Relaxed structures: Im-3m Cs(110) on P63/mmc Ru(10-11)

4 cells of Cs(110) on 8 of Ru(10-11), with [1-13] along [2-1-1-3]; the film is strained by +0.5% and −2.6% in the plane and +1.0% along its normal. The learned potential PET-MAD placed the film on the substrate, for up to three pairs of terminations. DFT then relaxed up to 6 Å on each side of the interface, with the rest of the substrate held and the rest of the film rigid, and the same atoms of each slab alone.

The interface (Cs12Ru96), relaxed in r2SCAN+rVV10:
108
Lattice="-2.6992 -9.7305 0 9.4471 -4.8653 0 0 0 35.84" pbc="T T F"
Ru -1.351 -9.904 6.772
Ru 1.348 -9.904 6.772
Ru 4.048 -9.904 6.772
Ru 6.747 -9.904 6.772
Ru -0.001 -5.038 6.772
Ru 2.698 -5.038 6.772
Ru 5.397 -5.038 6.772
Ru 8.096 -5.038 6.772
Ru 2.699 -12.124 7.056
Ru 5.398 -12.124 7.056
Ru -1.35 -7.259 7.056
Ru 1.35 -7.259 7.056
Ru 4.049 -7.259 7.056
Ru 6.748 -7.259 7.056
Ru 0 -2.393 7.056
Ru 2.699 -2.393 7.056
Ru 6.746 -13.678 8.728
Ru -0.002 -8.813 8.728
Ru 2.697 -8.813 8.728
Ru 5.396 -8.813 8.728
Ru 8.095 -8.813 8.728
Ru 1.348 -3.947 8.728
Ru 4.047 -3.947 8.728
Ru 6.746 -3.947 8.728
Ru 1.349 -11.052 9.032
Ru 4.048 -11.052 9.032
Ru 6.747 -11.052 9.032
Ru 0 -6.187 9.032
Ru 2.699 -6.187 9.032
Ru 5.398 -6.187 9.032
Ru 8.097 -6.187 9.032
Ru 1.349 -1.321 9.032
Ru 5.398 -12.539 10.781
Ru -1.35 -7.674 10.781
Ru 1.349 -7.674 10.781
Ru 4.048 -7.674 10.781
Ru 6.747 -7.674 10.781
Ru -0.001 -2.808 10.781
Ru 2.699 -2.808 10.781
Ru 5.398 -2.809 10.781
Ru 0 -9.919 11.118
Ru 2.699 -9.919 11.118
Ru 5.398 -9.919 11.118
Ru -1.35 -5.054 11.118
Ru 1.349 -5.054 11.118
Ru 4.048 -5.054 11.118
Ru 6.747 -5.054 11.118
Ru 0 -0.188 11.118
Ru 1.354 -11.405 12.807
Ru 4.054 -11.407 12.812
Ru 6.752 -11.405 12.811
Ru 0.004 -6.54 12.808
Ru 2.703 -6.541 12.813
Ru 5.402 -6.539 12.811
Ru 8.101 -6.541 12.807
Ru 1.353 -1.675 12.815
Ru 5.406 -13.661 13.151
Ru -1.345 -8.795 13.157
Ru 1.354 -8.795 13.152
Ru 4.054 -8.796 13.153
Ru 6.752 -8.794 13.155
Ru 0.006 -3.931 13.154
Ru 2.704 -3.928 13.152
Ru 5.402 -3.93 13.156
Ru 0.009 -10.271 14.894
Ru 2.704 -10.265 14.887
Ru 5.4 -10.268 14.892
Ru -1.343 -5.404 14.89
Ru 1.354 -5.405 14.89
Ru 4.051 -5.407 14.89
Ru 6.757 -5.4 14.892
Ru 0.002 -0.542 14.895
Ru 4.059 -12.509 15.221
Ru 6.752 -12.508 15.213
Ru 0.01 -7.643 15.211
Ru 2.707 -7.643 15.219
Ru 5.405 -7.645 15.219
Ru 8.104 -7.637 15.209
Ru 1.356 -2.778 15.221
Ru 4.058 -2.776 15.204
Ru -1.343 -9.19 16.854
Ru 1.35 -9.163 16.882
Ru 4.064 -9.169 16.885
Ru 6.762 -9.181 16.859
Ru -0.003 -4.302 16.876
Ru 2.72 -4.301 16.864
Ru 5.398 -4.319 16.867
Ru 8.112 -4.298 16.889
Ru 2.698 -11.36 17.138
Ru 5.409 -11.378 17.171
Ru -1.341 -6.506 17.16
Ru 1.35 -6.525 17.157
Ru 4.048 -6.513 17.17
Ru 6.759 -6.496 17.15
Ru -0.008 -1.659 17.179
Ru 2.718 -1.658 17.173
Cs 3.269 -12.656 20.056
Cs -1.162 -8.742 20.087
Cs 6.262 -8.267 20.06
Cs 1.617 -4.462 20.117
Cs 7.553 -10.748 24.613
Cs 2.829 -8.315 24.613
Cs 6.541 -4.667 24.613
Cs 1.817 -2.234 24.613
Cs 3.337 -11.358 29.006
Cs -1.387 -8.925 29.006
Cs 7.048 -7.709 29.006
Cs 2.325 -5.276 29.006

The strained slab of Im-3m Cs(110) alone (Cs12), relaxed in r2SCAN+rVV10:
12
Lattice="-2.6992 -9.7305 0 9.4471 -4.8653 0 0 0 22.4" pbc="T T F"
Cs 3.484 -11.313 6.804
Cs -1.24 -8.88 6.804
Cs 7.195 -7.664 6.804
Cs 2.472 -5.231 6.804
Cs 7.701 -10.705 11.203
Cs 2.978 -8.272 11.203
Cs 6.689 -4.623 11.203
Cs 1.966 -2.191 11.203
Cs 3.485 -11.314 15.596
Cs -1.238 -8.882 15.596
Cs 7.197 -7.665 15.596
Cs 2.473 -5.233 15.596
